Relaxed structures from a DFT study of interstitial Na at the triple Shockley stacking fault (5,3) on (0001) in SiC (P63mc); 4H polytype

They can include metastable forms, forms that only their symmetry keeps from distorting, and reference structures, such as a clean host or a free molecule. Many lattices were held, and may come from another functional. Learned potentials proposed many of the starting structures, and made any amorphous part.

A periodic cell with the fault and a point defect at one site (144 C, 1 Na and 144 Si atoms, charge +1), relaxed in r2SCAN:
289
Lattice="9.2277 -5.3276 0 0 10.6552 0 -1.538 -0.8879 30.1988" pbc="T T T"
Si 4.614 -2.664 -0.002
Si 7.69 -2.663 -0.002
Si 0 0 -0.002
Si 3.076 0 -0.002
Si 6.152 0 -0.002
Si 1.538 2.664 -0.002
Si 4.614 2.664 -0.001
Si 7.69 2.664 -0.002
Si 0 5.328 -0.002
Si 3.076 5.328 -0.002
Si 6.152 5.328 -0.002
Si 1.538 7.992 -0.002
C 4.614 -2.664 1.891
C 7.689 -2.663 1.891
C 0 0 1.892
C 3.076 0 1.892
C 6.151 0 1.892
C 1.537 2.664 1.892
C 4.614 2.664 1.892
C 7.69 2.664 1.891
C -0.001 5.328 1.891
C 3.076 5.328 1.892
C 6.152 5.328 1.891
C 1.538 7.991 1.891
Si 6.151 -3.552 2.507
Si 1.537 -0.889 2.507
Si 4.614 -0.889 2.507
Si 7.689 -0.888 2.507
Si -0.002 1.776 2.507
Si 3.075 1.776 2.508
Si 6.153 1.776 2.507
Si 1.536 4.441 2.507
Si 4.614 4.441 2.507
Si 7.689 4.44 2.507
Si 0 7.104 2.507
Si 3.075 7.104 2.507
C 6.15 -3.552 4.396
C 1.535 -0.891 4.397
C 4.613 -0.891 4.397
C 7.689 -0.889 4.397
C -0.005 1.776 4.397
C 3.074 1.776 4.399
C 6.153 1.776 4.397
C 1.534 4.442 4.397
C 4.614 4.442 4.397
C 7.687 4.439 4.397
C -0.002 7.103 4.396
C 3.074 7.104 4.397
Si 7.685 -4.442 5.02
Si 3.074 -1.777 5.02
Si 6.153 -1.778 5.02
Si 1.531 0.884 5.014
Si 4.617 0.885 5.013
Si 7.691 0.885 5.02
Si -0.002 3.551 5.02
Si 3.074 3.557 5.013
Si 6.151 3.552 5.02
Si 1.536 6.219 5.02
Si 4.612 6.219 5.02
Si -0.005 8.877 5.02
C 7.681 -4.445 6.917
C 3.074 -1.776 6.92
C 6.156 -1.78 6.917
C 1.526 0.882 6.908
C 4.621 0.882 6.908
C 7.694 0.883 6.917
C -0.002 3.551 6.92
C 3.074 3.561 6.908
C 6.149 3.551 6.92
C 1.536 6.222 6.917
C 4.611 6.222 6.917
C -0.009 8.875 6.917
Si 6.15 -3.553 7.541
Si 1.526 -0.896 7.523
Si 4.621 -0.896 7.523
Si 7.689 -0.89 7.542
Si -0.013 1.771 7.523
Si 3.074 1.775 7.483
Si 6.16 1.77 7.523
Si 7.686 4.438 7.542
Si 1.534 4.451 7.523
Si 4.613 4.45 7.523
Si -0.002 7.103 7.541
Si 3.074 7.104 7.542
C 3.074 1.775 9.337
C 6.15 -3.552 9.437
C 1.513 -0.917 9.419
C 4.635 -0.917 9.419
C 7.686 -0.888 9.44
C -0.038 1.769 9.419
C 6.185 1.769 9.419
C 7.689 4.44 9.44
C 1.523 4.473 9.419
C 4.624 4.473 9.419
C -0.002 7.103 9.437
C 3.074 7.101 9.44
Si 3.074 -0.117 9.983
Si 1.436 2.721 9.983
Si 4.711 2.721 9.983
Si 4.617 -2.683 10.071
Si 7.669 -2.66 10.071
Si -0.006 -0.003 10.068
Si 6.154 -0.003 10.068
Si 7.707 2.668 10.071
Si -0.016 5.341 10.071
Si 3.074 5.332 10.068
Si 6.163 5.341 10.071
Si 1.531 7.972 10.071
Na 3.072 1.774 11.325
C 4.619 -2.672 11.963
C 7.678 -2.665 11.963
C 3.074 -0.093 12.001
C -0.033 -0.019 11.965
C 6.182 -0.019 11.964
C 1.457 2.709 12.001
C 4.691 2.709 12
C 7.698 2.662 11.963
C -0.005 5.337 11.963
C 6.154 5.337 11.963
C 3.074 5.364 11.964
C 1.53 7.983 11.964
Si 7.675 -4.433 12.602
Si 3.075 -1.83 12.619
Si 6.151 -1.791 12.602
Si 7.701 0.895 12.602
Si -0.048 3.578 12.619
Si 6.196 3.578 12.619
Si 1.524 6.223 12.602
Si 4.625 6.223 12.602
Si -0.002 8.864 12.602
Si 1.44 0.832 12.682
Si 4.709 0.832 12.681
Si 3.074 3.663 12.681
C 7.689 -4.437 14.488
C 3.076 -1.788 14.501
C 6.15 -1.777 14.488
C 1.526 0.881 14.526
C 4.626 0.881 14.526
C 7.69 0.891 14.488
C -0.011 3.559 14.501
C 3.076 3.566 14.526
C 6.163 3.559 14.501
C 1.536 6.215 14.488
C 4.616 6.215 14.488
C 0.002 8.878 14.488
Si 6.152 -3.551 15.124
Si 1.538 -0.904 15.139
Si 4.614 -0.904 15.139
Si 7.682 -0.883 15.13
Si -0.014 1.784 15.139
Si 3.076 1.776 15.131
Si 6.166 1.784 15.139
Si 1.524 4.449 15.139
Si 4.628 4.449 15.139
Si 7.697 4.445 15.13
Si 0 7.104 15.124
Si 3.076 7.095 15.13
C 6.153 -3.55 17.004
C 1.54 -0.891 17.012
C 4.615 -0.891 17.012
C 7.687 -0.884 17.008
C -0.002 1.78 17.012
C 3.077 1.777 17.006
C 6.157 1.78 17.012
C 1.535 4.443 17.012
C 4.619 4.443 17.012
C 7.696 4.444 17.008
C 0.001 7.105 17.004
C 3.077 7.1 17.008
Si 4.615 -2.667 17.645
Si 7.688 -2.66 17.645
Si 0.003 0.002 17.646
Si 3.078 -0.001 17.644
Si 6.152 0.002 17.646
Si 1.538 2.666 17.644
Si 4.617 2.666 17.644
Si 7.695 2.668 17.645
Si -0.002 5.331 17.645
Si 3.078 5.328 17.646
Si 6.157 5.331 17.645
Si 1.54 7.989 17.645
C 4.616 -2.664 19.529
C 7.69 -2.661 19.529
C 0.003 0.002 19.529
C 3.078 0.002 19.528
C 6.153 0.002 19.529
C 1.54 2.665 19.528
C 4.616 2.665 19.528
C 7.693 2.666 19.529
C 0 5.33 19.529
C 3.078 5.328 19.529
C 6.155 5.33 19.529
C 1.54 7.992 19.529
Si 6.154 -3.55 20.157
Si 1.54 -0.887 20.156
Si 4.615 -0.887 20.156
Si 7.691 -0.886 20.157
Si 0.002 1.778 20.156
Si 3.078 1.778 20.156
Si 6.154 1.778 20.156
Si 1.539 4.441 20.156
Si 4.616 4.441 20.156
Si 7.693 4.442 20.157
Si 0.002 7.105 20.157
Si 3.078 7.104 20.157
C 6.153 -3.551 22.037
C 1.539 -0.887 22.036
C 4.615 -0.887 22.036
C 7.69 -0.887 22.037
C 0.001 1.777 22.036
C 3.077 1.777 22.036
C 6.153 1.777 22.036
C 1.539 4.441 22.036
C 4.615 4.441 22.036
C 7.691 4.441 22.037
C 0.001 7.105 22.037
C 3.077 7.104 22.037
Si 7.691 -4.438 22.663
Si 3.077 -1.775 22.663
Si 6.153 -1.775 22.663
Si 1.539 0.889 22.663
Si 4.615 0.889 22.663
Si 7.691 0.889 22.663
Si 0.001 3.553 22.663
Si 3.077 3.553 22.663
Si 6.153 3.553 22.663
Si 1.539 6.216 22.663
Si 4.615 6.216 22.663
Si 0.001 8.881 22.663
C 7.69 -4.439 24.545
C 3.076 -1.775 24.545
C 6.152 -1.775 24.545
C 1.539 0.889 24.545
C 4.614 0.889 24.545
C 7.69 0.889 24.545
C 0.001 3.553 24.545
C 3.076 3.553 24.545
C 6.152 3.553 24.545
C 1.539 6.216 24.545
C 4.614 6.216 24.545
C 0.001 8.88 24.545
Si 4.614 -2.663 25.175
Si 7.69 -2.663 25.175
Si 0.001 0.001 25.175
Si 3.077 0.001 25.175
Si 6.152 0.001 25.175
Si 1.539 2.665 25.175
Si 4.615 2.665 25.175
Si 7.69 2.665 25.175
Si 0.001 5.328 25.175
Si 3.077 5.328 25.175
Si 6.153 5.329 25.175
Si 1.539 7.992 25.175
C 4.614 -2.663 27.064
C 7.69 -2.663 27.065
C 0 0.001 27.065
C 3.076 0.001 27.065
C 6.152 0.001 27.064
C 1.538 2.664 27.064
C 4.614 2.664 27.064
C 7.69 2.664 27.064
C 0 5.328 27.065
C 3.076 5.328 27.064
C 6.152 5.328 27.064
C 1.538 7.992 27.065
Si 7.69 -4.439 27.685
Si 3.076 -1.775 27.685
Si 6.152 -1.775 27.685
Si 1.538 0.888 27.686
Si 4.614 0.888 27.685
Si 7.69 0.888 27.685
Si 0 3.552 27.685
Si 3.076 3.552 27.685
Si 6.152 3.552 27.685
Si 1.538 6.216 27.685
Si 4.614 6.216 27.685
Si 0 8.88 27.685
C 7.69 -4.439 29.571
C 3.076 -1.775 29.571
C 6.152 -1.775 29.571
C 1.538 0.888 29.571
C 4.614 0.888 29.571
C 7.69 0.888 29.57
C 0 3.552 29.571
C 3.076 3.552 29.571
C 6.152 3.552 29.571
C 1.538 6.216 29.571
C 4.614 6.216 29.571
C 0 8.88 29.571

A periodic cell with the fault and a point defect at one site (144 C, 1 Na and 144 Si atoms, charge +1), relaxed in r2SCAN:
289
Lattice="9.2277 -5.3276 0 0 10.6552 0 -1.538 -0.8879 30.1988" pbc="T T T"
Si 7.646 -2.636 0.034
Si 6.168 0.008 0.02
Si 9.218 0.01 0.02
Si 4.663 2.693 0.034
Si 7.692 2.651 0.02
Si 3.091 5.337 0.02
Si 6.141 5.336 0.02
Si 1.541 7.94 0.034
Si 4.617 7.979 0.02
Si 3.176 -0.054 0.099
Si 1.541 2.777 0.099
Si 9.134 5.274 0.098
C 4.616 -2.663 1.912
C 7.682 -2.655 1.92
C -0.009 -0.005 1.948
C 3.091 -0.004 1.948
C 6.155 0.004 1.912
C 1.541 2.679 1.948
C 4.629 2.672 1.92
C 7.694 2.665 1.912
C 0.002 5.329 1.912
C 3.081 5.329 1.912
C 6.155 5.331 1.912
C 1.541 7.981 1.92
Si 6.151 -3.55 2.55
Si 1.541 -0.9 2.555
Si 4.632 -0.894 2.564
Si 7.691 -0.882 2.55
Si -0.009 1.785 2.555
Si 3.091 1.785 2.555
Si 6.159 1.778 2.55
Si 4.619 4.445 2.55
Si 7.678 4.433 2.564
Si 1.541 4.459 2.564
Si 0.001 7.102 2.55
Si 3.081 7.102 2.55
C 6.153 -3.551 4.428
C 1.541 -0.889 4.429
C 4.622 -0.889 4.435
C 7.693 -0.885 4.428
C 0.001 1.779 4.429
C 3.081 1.779 4.429
C 6.156 1.777 4.428
C 1.541 4.447 4.435
C 4.616 4.443 4.428
C 7.687 4.438 4.435
C 0.001 7.105 4.428
C 3.08 7.105 4.428
Si 7.69 -4.439 5.066
Si 3.08 -1.776 5.066
Si 6.158 -1.776 5.068
Si 1.541 0.89 5.062
Si 4.619 0.889 5.066
Si 7.692 0.89 5.066
Si 0.002 3.556 5.066
Si 3.079 3.556 5.066
Si 6.151 3.551 5.068
Si 1.541 6.221 5.068
Si 4.616 6.217 5.066
Si 0.001 8.879 5.066
C 7.69 -4.439 6.949
C 3.077 -1.775 6.949
C 1.539 0.889 6.947
C 4.615 0.889 6.949
C 0.001 3.553 6.949
C 3.077 3.553 6.95
C 0 8.88 6.95
C 6.154 -1.776 6.951
C 7.691 0.889 6.95
C 6.151 3.552 6.951
C 1.539 6.218 6.951
C 4.615 6.216 6.951
Si 6.153 -3.551 7.579
Si 1.539 -0.887 7.576
Si 4.615 -0.888 7.577
Si 7.691 -0.887 7.579
Si 0.001 1.777 7.576
Si 3.077 1.777 7.577
Si 6.152 1.776 7.579
Si 1.539 4.441 7.577
Si 4.614 4.441 7.579
Si 7.69 4.44 7.578
Si 0 7.105 7.579
Si 3.077 7.105 7.579
C 6.151 -3.552 9.458
C 1.538 -0.887 9.456
C 4.614 -0.888 9.457
C 7.69 -0.888 9.458
C 0 1.776 9.456
C 3.075 1.776 9.457
C 6.151 1.776 9.458
C 1.537 4.44 9.457
C 4.613 4.44 9.458
C 7.689 4.44 9.457
C -0.001 7.104 9.458
C 3.076 7.104 9.458
Si 4.614 -2.663 10.085
Si 7.69 -2.664 10.085
Si 0 0 10.084
Si 3.076 0 10.084
Si 6.152 0 10.085
Si 1.538 2.664 10.084
Si 4.613 2.664 10.085
Si 7.689 2.664 10.085
Si 0 5.328 10.085
Si 3.075 5.328 10.085
Si 6.151 5.328 10.085
Si 1.537 7.992 10.085
C 4.613 -2.664 11.967
C 7.689 -2.664 11.967
C -0.001 0 11.967
C 3.075 0 11.967
C 6.151 0 11.967
C 1.537 2.664 11.967
C 4.613 2.664 11.967
C 7.689 2.664 11.967
C -0.001 5.328 11.967
C 3.075 5.328 11.967
C 6.151 5.328 11.967
C 1.537 7.992 11.967
Si 7.689 -4.44 12.592
Si 3.075 -1.776 12.592
Si 6.151 -1.776 12.592
Si 1.537 0.888 12.592
Si 4.613 0.888 12.592
Si 7.689 0.888 12.592
Si -0.001 3.552 12.592
Si 3.075 3.552 12.592
Si 6.151 3.552 12.592
Si 1.537 6.216 12.592
Si 4.613 6.216 12.592
Si -0.001 8.879 12.592
C 7.689 -4.44 14.477
C 3.075 -1.776 14.477
C 6.151 -1.776 14.477
C 1.537 0.888 14.477
C 4.613 0.888 14.477
C 7.689 0.888 14.477
C -0.001 3.552 14.477
C 3.075 3.552 14.477
C 6.151 3.552 14.477
C 1.537 6.216 14.477
C 4.613 6.216 14.477
C -0.001 8.879 14.477
Si 6.151 -3.552 15.099
Si 1.537 -0.888 15.099
Si 4.613 -0.888 15.099
Si 7.689 -0.888 15.099
Si -0.001 1.776 15.099
Si 3.075 1.776 15.099
Si 6.151 1.776 15.099
Si 1.537 4.44 15.099
Si 4.613 4.44 15.099
Si 7.689 4.44 15.099
Si -0.001 7.103 15.099
Si 3.075 7.104 15.099
C 6.151 -3.552 16.985
C 1.537 -0.888 16.985
C 4.613 -0.888 16.985
C 7.689 -0.888 16.985
C -0.001 1.776 16.985
C 3.075 1.776 16.985
C 6.151 1.776 16.985
C 1.537 4.44 16.985
C 4.613 4.44 16.985
C 7.689 4.44 16.985
C -0.001 7.103 16.985
C 3.075 7.104 16.985
Si 4.613 -2.664 17.61
Si 7.689 -2.664 17.61
Si -0.001 0 17.61
Si 3.075 0 17.61
Si 6.151 0 17.61
Si 1.537 2.664 17.61
Si 4.614 2.664 17.61
Si 7.689 2.664 17.61
Si -0.001 5.327 17.61
Si 3.075 5.328 17.61
Si 6.151 5.328 17.61
Si 1.537 7.991 17.61
C 4.611 -2.663 19.503
C 7.688 -2.665 19.503
C -0.001 0 19.504
C 3.075 0 19.503
C 6.151 0 19.504
C 1.537 2.663 19.503
C 4.614 2.664 19.503
C 7.689 2.663 19.503
C -0.001 5.326 19.503
C 3.074 5.327 19.504
C 6.15 5.328 19.503
C 1.536 7.991 19.503
Si 6.149 -3.551 20.119
Si 1.537 -0.889 20.12
Si 4.612 -0.888 20.12
Si 7.688 -0.889 20.12
Si -0.002 1.776 20.12
Si 3.076 1.776 20.119
Si 6.151 1.775 20.12
Si 1.537 4.438 20.12
Si 4.613 4.44 20.12
Si 7.688 4.439 20.12
Si -0.002 7.101 20.119
Si 3.074 7.103 20.12
C 6.146 -3.55 22.008
C 1.537 -0.889 22.011
C 4.612 -0.887 22.011
C 7.687 -0.89 22.011
C -0.001 1.776 22.011
C 3.078 1.778 22.008
C 6.152 1.775 22.011
C 1.538 4.438 22.011
C 4.613 4.441 22.01
C 7.688 4.439 22.011
C -0.001 7.099 22.008
C 3.072 7.103 22.011
Si 7.683 -4.437 22.622
Si 3.075 -1.777 22.627
Si 6.147 -1.775 22.629
Si 1.542 0.891 22.622
Si 4.615 0.89 22.628
Si 7.689 0.884 22.628
Si -0.001 3.552 22.627
Si 3.078 3.553 22.628
Si 6.149 3.551 22.627
Si 1.536 6.212 22.629
Si 4.61 6.217 22.628
Si -0.001 8.873 22.622
C 7.681 -4.434 24.513
C 3.079 -1.777 24.52
C 6.147 -1.773 24.521
C 1.547 0.893 24.513
C 4.619 0.891 24.521
C 7.69 0.883 24.521
C 0 3.555 24.52
C 3.081 3.555 24.521
C 6.149 3.55 24.52
C 1.538 6.21 24.521
C 4.609 6.218 24.521
C 0 8.869 24.513
Si 7.686 -2.652 25.133
Si 0 0 25.095
Si 3.087 -0.002 25.133
Si 1.541 2.675 25.133
Si 7.682 2.656 25.133
Si 6.141 5.325 25.133
Si 1.546 7.983 25.133
Si 4.615 -2.664 25.152
Si 6.152 0 25.151
Si 4.613 2.664 25.152
Si 0 5.329 25.152
Si 3.076 5.328 25.151
C 7.678 -2.629 27.034
C 0.001 0.001 26.953
C 3.113 -0.005 27.034
C 7.669 2.636 27.035
C 1.553 2.699 27.034
C 6.117 5.323 27.034
C 1.562 7.964 27.034
C 4.613 -2.662 27.055
C 6.153 0.001 27.052
C 4.617 2.666 27.055
C 0.001 5.327 27.055
C 3.078 5.329 27.052
Si 7.593 -4.382 27.595
Si 1.639 0.947 27.594
Si 0.002 8.767 27.595
Si 3.081 -1.777 27.68
Si 6.14 -1.76 27.684
Si 4.635 0.894 27.684
Si 7.686 0.87 27.684
Si 0.001 3.557 27.68
Si 3.091 3.567 27.684
Si 6.15 3.551 27.68
Si 1.545 6.197 27.684
Si 4.596 6.222 27.684
Na 0.004 0.003 28.94
C 7.611 -4.391 29.609
C 3.11 -1.792 29.576
C 6.151 -1.764 29.575
C 1.623 0.937 29.609
C 4.627 0.888 29.575
C 7.686 0.881 29.575
C 6.123 3.535 29.576
C 0.003 3.59 29.576
C 3.082 3.564 29.575
C 1.547 6.209 29.575
C 4.606 6.216 29.575
C 0.003 8.788 29.609

A periodic cell with the fault and a point defect at one site (144 C, 1 Na and 144 Si atoms, charge +1), relaxed in r2SCAN:
289
Lattice="9.2277 -5.3276 0 0 10.6552 0 -1.538 -0.8879 30.1988" pbc="T T T"
C 0.001 0.002 1.79
C 4.616 -2.663 1.893
C 7.667 -2.634 1.872
C 3.113 0.007 1.872
C 6.153 0.001 1.89
C 7.677 2.631 1.872
C 1.562 2.694 1.872
C 4.613 2.664 1.893
C 0.001 5.331 1.893
C 3.077 5.329 1.89
C 6.116 5.335 1.871
C 1.552 7.959 1.872
Si 1.637 -0.943 2.432
Si 0.001 1.891 2.432
Si 7.59 4.383 2.43
Si 6.148 -3.548 2.517
Si 4.634 -0.891 2.521
Si 7.685 -0.868 2.521
Si 3.08 1.78 2.517
Si 6.138 1.763 2.521
Si 4.595 4.436 2.521
Si 1.544 4.46 2.521
Si 0 7.1 2.517
Si 3.09 7.091 2.521
Na -0.003 0 3.776
C 6.119 -3.533 4.413
C 1.617 -0.933 4.446
C 4.624 -0.885 4.412
C 7.682 -0.879 4.412
C 3.107 1.795 4.413
C 6.147 1.766 4.412
C -0.001 1.869 4.446
C 1.544 4.449 4.412
C 4.602 4.443 4.412
C 7.607 4.393 4.446
C -0.001 7.067 4.413
C 3.079 7.094 4.412
Si 7.592 -4.384 5.134
Si 3.121 -1.801 5.07
Si 6.15 -1.761 5.056
Si 1.633 0.944 5.134
Si 4.626 0.882 5.056
Si 7.677 0.88 5.056
Si 6.104 3.525 5.07
Si -0.001 3.606 5.07
Si 3.076 3.567 5.056
Si 1.549 6.208 5.056
Si 4.6 6.21 5.056
Si -0.002 8.768 5.134
C 6.151 -1.775 6.948
C 4.612 0.886 6.948
C 7.686 0.889 6.948
C 3.073 3.553 6.948
C 1.538 6.216 6.948
C 4.612 6.214 6.948
C 7.676 -4.433 6.984
C 3.085 -1.782 6.956
C 1.548 0.895 6.984
C 6.139 3.545 6.956
C -0.002 3.565 6.956
C -0.002 8.866 6.984
Si 6.135 -3.543 7.6
Si 1.548 -0.895 7.591
Si 4.616 -0.887 7.586
Si 7.686 -0.885 7.586
Si -0.002 1.79 7.591
Si 3.089 1.784 7.6
Si 6.148 1.772 7.586
Si 1.538 4.443 7.586
Si 4.608 4.44 7.586
Si 7.676 4.433 7.591
Si -0.002 7.086 7.6
Si 3.076 7.1 7.586
C 6.145 -3.549 9.471
C 1.538 -0.889 9.465
C 4.613 -0.887 9.464
C 7.687 -0.888 9.464
C -0.002 1.778 9.465
C 3.079 1.779 9.472
C 6.15 1.774 9.464
C 1.537 4.44 9.464
C 4.611 4.44 9.465
C 7.686 4.438 9.465
C -0.002 7.097 9.472
C 3.074 7.102 9.464
Si 4.609 -2.662 10.1
Si 7.686 -2.662 10.098
Si -0.002 0 10.094
Si 3.076 0 10.098
Si 6.15 0 10.098
Si 1.538 2.665 10.098
Si 4.616 2.666 10.1
Si 7.687 2.661 10.098
Si -0.002 5.323 10.1
Si 3.074 5.327 10.098
Si 6.148 5.328 10.098
Si 1.537 7.989 10.098
C 4.612 -2.663 11.978
C 7.689 -2.664 11.976
C -0.001 0 11.973
C 3.075 0 11.976
C 6.151 0 11.977
C 1.537 2.664 11.976
C 4.614 2.664 11.978
C 7.689 2.663 11.976
C -0.001 5.326 11.978
C 3.075 5.327 11.977
C 6.151 5.327 11.976
C 1.537 7.991 11.976
Si 7.689 -4.44 12.604
Si 3.075 -1.776 12.606
Si 6.151 -1.776 12.606
Si 1.537 0.888 12.604
Si 4.613 0.888 12.606
Si 7.689 0.887 12.606
Si -0.001 3.551 12.606
Si 3.076 3.552 12.606
Si 6.152 3.552 12.606
Si 1.537 6.215 12.606
Si 4.613 6.216 12.606
Si -0.001 8.879 12.604
C 7.69 -4.44 14.485
C 3.076 -1.776 14.486
C 6.152 -1.776 14.486
C 1.538 0.887 14.485
C 4.614 0.887 14.486
C 7.69 0.887 14.486
C 0 3.551 14.486
C 3.076 3.551 14.486
C 6.152 3.551 14.486
C 1.538 6.215 14.486
C 4.614 6.215 14.486
C 0 8.879 14.485
Si 6.152 -3.552 15.112
Si 1.538 -0.888 15.112
Si 4.614 -0.888 15.113
Si 7.69 -0.888 15.113
Si 0 1.775 15.112
Si 3.076 1.775 15.112
Si 6.152 1.776 15.113
Si 1.538 4.439 15.113
Si 4.614 4.439 15.113
Si 7.69 4.439 15.112
Si 0 7.103 15.112
Si 3.076 7.103 15.113
C 6.153 -3.552 16.994
C 1.539 -0.888 16.994
C 4.615 -0.888 16.995
C 7.691 -0.888 16.994
C 0.001 1.775 16.994
C 3.077 1.775 16.994
C 6.153 1.776 16.994
C 1.539 4.439 16.994
C 4.615 4.439 16.994
C 7.691 4.439 16.994
C 0.001 7.103 16.994
C 3.077 7.103 16.994
Si 4.615 -2.664 17.624
Si 7.691 -2.664 17.624
Si 0.001 0 17.624
Si 3.077 0 17.624
Si 6.153 0 17.624
Si 1.539 2.663 17.624
Si 4.615 2.663 17.624
Si 7.691 2.664 17.624
Si 0.001 5.327 17.624
Si 3.077 5.327 17.624
Si 6.153 5.327 17.624
Si 1.539 7.991 17.624
C 4.615 -2.664 19.513
C 7.691 -2.664 19.513
C 0.001 0 19.513
C 3.077 0 19.513
C 6.153 0 19.513
C 1.539 2.663 19.513
C 4.615 2.663 19.513
C 7.691 2.664 19.513
C 0.001 5.327 19.513
C 3.077 5.327 19.513
C 6.153 5.327 19.513
C 1.539 7.991 19.513
Si 6.153 -3.552 20.134
Si 1.539 -0.888 20.134
Si 4.615 -0.888 20.134
Si 7.691 -0.888 20.134
Si 0.001 1.775 20.134
Si 3.077 1.775 20.134
Si 6.153 1.775 20.134
Si 1.539 4.439 20.134
Si 4.615 4.439 20.134
Si 7.691 4.439 20.134
Si 0.001 7.103 20.134
Si 3.077 7.103 20.134
C 6.152 -3.552 22.02
C 1.538 -0.888 22.02
C 4.614 -0.888 22.019
C 7.69 -0.888 22.02
C 0 1.775 22.02
C 3.076 1.775 22.02
C 6.152 1.775 22.02
C 1.538 4.439 22.019
C 4.614 4.439 22.02
C 7.69 4.439 22.02
C 0.001 7.103 22.02
C 3.076 7.103 22.02
Si 7.69 -4.44 22.641
Si 3.077 -1.776 22.641
Si 6.152 -1.776 22.64
Si 1.538 0.888 22.641
Si 4.614 0.887 22.64
Si 7.69 0.887 22.641
Si 0.001 3.552 22.641
Si 3.076 3.551 22.64
Si 6.152 3.551 22.641
Si 1.539 6.215 22.641
Si 4.614 6.215 22.641
Si 0.001 8.879 22.641
C 7.691 -4.439 24.53
C 3.078 -1.776 24.528
C 6.153 -1.775 24.528
C 1.539 0.888 24.529
C 4.614 0.888 24.528
C 7.691 0.888 24.529
C 0.001 3.553 24.528
C 3.076 3.552 24.528
C 6.152 3.552 24.53
C 1.539 6.215 24.528
C 4.615 6.216 24.529
C 0.002 8.879 24.53
Si 4.616 -2.663 25.153
Si 7.691 -2.661 25.151
Si 0.001 0.001 25.153
Si 3.077 0 25.153
Si 6.152 0.001 25.153
Si 1.538 2.664 25.153
Si 4.613 2.663 25.151
Si 7.691 2.664 25.152
Si 0.002 5.329 25.153
Si 3.077 5.327 25.153
Si 6.153 5.328 25.152
Si 1.541 7.991 25.152
C 4.617 -2.662 27.048
C 7.691 -2.658 27.046
C 0.002 0.002 27.049
C 3.077 -0.001 27.048
C 6.152 0.003 27.048
C 1.537 2.665 27.048
C 4.611 2.663 27.046
C 7.691 2.665 27.049
C 0.003 5.33 27.048
C 3.078 5.327 27.048
C 6.153 5.329 27.049
C 1.544 7.99 27.046
Si 7.691 -4.432 27.657
Si 3.08 -1.776 27.664
Si 6.154 -1.771 27.664
Si 1.54 0.89 27.663
Si 4.612 0.888 27.664
Si 7.691 0.888 27.662
Si 6.148 3.55 27.657
Si 0.001 3.556 27.664
Si 3.075 3.551 27.664
Si 1.543 6.215 27.664
Si 4.615 6.217 27.662
Si 0.007 8.878 27.657
C 7.692 -4.427 29.548
C 6.144 3.548 29.548
C 0.011 8.876 29.548
C 3.082 -1.777 29.557
C 6.153 -1.769 29.557
C 1.543 0.891 29.556
C 4.611 0.887 29.557
C 7.692 0.887 29.556
C 0.002 3.559 29.557
C 3.073 3.551 29.557
C 1.544 6.214 29.557
C 4.613 6.219 29.556
Si 7.691 4.441 30.13
Si 3.077 -3.55 30.188
Si 6.146 -3.542 30.169
Si 1.551 -0.884 30.169
Si 4.615 -0.886 30.187
Si 0.009 1.786 30.169
Si 3.078 1.778 30.188
Si 6.15 1.766 30.169
Si -1.536 4.441 30.188
Si 1.539 4.441 30.187
Si 4.604 4.444 30.169
Si 0.005 7.094 30.169
